Relaxed structures: Fd-3m LiGa(110) on Fm-3m LiI(100)

2 cells of LiGa(110) on 3 of LiI(100), with [1-10] along [011]; the film is strained by +3.1% and −2.8% in the plane and −0.9% along its normal. The learned potential PET-MAD placed the film on the substrate, for up to three pairs of terminations. DFT then relaxed up to 6 Å on each side of the interface, with the rest of the substrate held and the rest of the film rigid, and the same atoms of each slab alone.

The interface (24 Ga, 21 I and 45 Li atoms), relaxed in r2SCAN+rVV10:
90
Lattice="4.2215 0 0 0 12.6645 0 0 0 46.08" pbc="T T F"
I 2.116 2.107 6.655
I 2.116 6.328 6.655
I 2.116 10.55 6.655
Li 0.005 0.001 6.921
Li 0.005 4.223 6.921
Li 0.005 8.444 6.921
Li 2.124 2.118 9.584
Li 2.124 6.339 9.584
Li 2.124 10.561 9.584
I 0.003 4.219 9.716
I 0.003 8.441 9.716
I 0.003 12.662 9.716
Li 0 0 12.634
I 2.111 2.111 12.634
Li 0 4.221 12.634
I 2.111 6.332 12.634
Li 0 8.443 12.634
I 2.111 10.554 12.634
I 0 0 15.619
Li 2.111 2.111 15.619
I 0 4.221 15.619
Li 2.111 6.332 15.619
I 0 8.443 15.619
Li 2.111 10.554 15.619
Li 0 0 18.604
I 2.111 2.111 18.604
Li 0 4.221 18.604
I 2.111 6.332 18.604
Li 0 8.443 18.604
I 2.111 10.554 18.604
Li 2.082 10.681 21.485
Li 2.109 2.035 21.627
I 0.022 4.235 21.594
Li 2.117 6.346 21.601
I 4.191 8.548 21.611
I 4.211 12.656 21.613
Li 0.013 8.32 24.442
Li 0.064 4.227 24.519
I 2.138 6.389 24.496
I 2.2 2.147 24.62
I 1.507 10.504 25.332
Li 0.189 0.497 25.96
Li 2.091 8.141 26.932
Li 2.179 2.563 27.485
Li 0.119 10.478 28.088
Ga 0.012 7.271 28.313
Li 0.041 4.241 28.389
Ga 2.136 5.78 28.358
Ga 0.077 1.256 28.549
Ga 2.197 12.512 28.646
Li 2.151 7.664 30.145
Ga 2.169 10.529 30.32
Ga 0.049 9.08 30.515
Li 0.067 12.193 30.539
Li 2.167 1.402 30.629
Ga 2.158 4.33 30.557
Li 0.043 5.96 30.583
Ga 0.052 2.864 30.683
Li 2.162 9.109 32.604
Ga 2.162 6.027 32.705
Li 0.051 10.682 32.732
Ga 2.162 12.301 32.725
Ga 0.05 1.18 32.775
Li 2.162 2.827 32.785
Li 0.051 4.456 32.814
Ga 0.052 7.537 32.766
Li 2.163 1.21 34.941
Ga 0.051 2.799 34.94
Ga 2.162 4.388 34.939
Li 0.049 5.977 34.941
Li 2.163 7.542 34.941
Ga 0.051 9.131 34.94
Ga 2.162 10.72 34.939
Li 0.049 12.309 34.941
Ga 0.05 1.188 37.141
Li 2.161 2.765 37.059
Li 0.051 4.423 37.059
Ga 2.16 6.001 37.138
Ga 0.05 7.521 37.141
Li 2.161 9.097 37.059
Li 0.051 10.756 37.059
Ga 2.16 12.334 37.138
Ga 0.048 2.9 39.209
Ga 2.16 4.296 39.208
Ga 0.048 9.232 39.209
Ga 2.16 10.628 39.208
Li 2.156 1.376 39.469
Li 0.045 5.818 39.476
Li 2.156 7.708 39.469
Li 0.045 12.15 39.476

The strained slab of Fd-3m LiGa(110) alone (24 Ga and 24 Li atoms), relaxed in r2SCAN+rVV10:
48
Lattice="4.2215 0 0 0 12.6645 0 0 0 25.6" pbc="T T F"
Li 2.156 2.656 7.03
Li 2.156 8.983 7.034
Li 0.045 4.612 7.055
Li 0.045 10.953 7.05
Ga 0.046 1.154 7.422
Ga 2.156 6.122 7.422
Ga 0.046 7.478 7.425
Ga 2.156 12.46 7.422
Ga 0.046 2.896 9.422
Ga 2.157 4.376 9.417
Ga 0.046 9.229 9.416
Ga 2.157 10.71 9.413
Li 2.157 1.325 9.551
Li 0.046 5.952 9.557
Li 2.157 7.655 9.551
Li 0.046 12.287 9.553
Ga 0.047 1.257 11.699
Li 2.158 2.865 11.687
Li 0.047 4.411 11.691
Ga 2.157 6.019 11.697
Ga 0.047 7.59 11.699
Li 2.158 9.198 11.685
Li 0.047 10.742 11.687
Ga 2.157 12.351 11.697
Li 2.159 1.254 13.886
Ga 0.047 2.843 13.885
Ga 2.158 4.432 13.884
Li 0.045 6.021 13.887
Li 2.159 7.587 13.886
Ga 0.047 9.175 13.885
Ga 2.158 10.765 13.884
Li 0.045 12.353 13.887
Li 2.157 2.809 16.004
Li 0.046 4.468 16.005
Li 2.157 9.141 16.004
Li 0.046 10.8 16.005
Ga 0.046 1.233 16.086
Ga 2.156 6.046 16.084
Ga 0.046 7.565 16.086
Ga 2.156 12.378 16.084
Ga 0.044 2.944 18.155
Ga 2.156 4.34 18.153
Ga 0.044 9.276 18.155
Ga 2.156 10.673 18.153
Li 2.152 1.42 18.415
Li 0.041 5.863 18.422
Li 2.152 7.753 18.415
Li 0.041 12.195 18.422
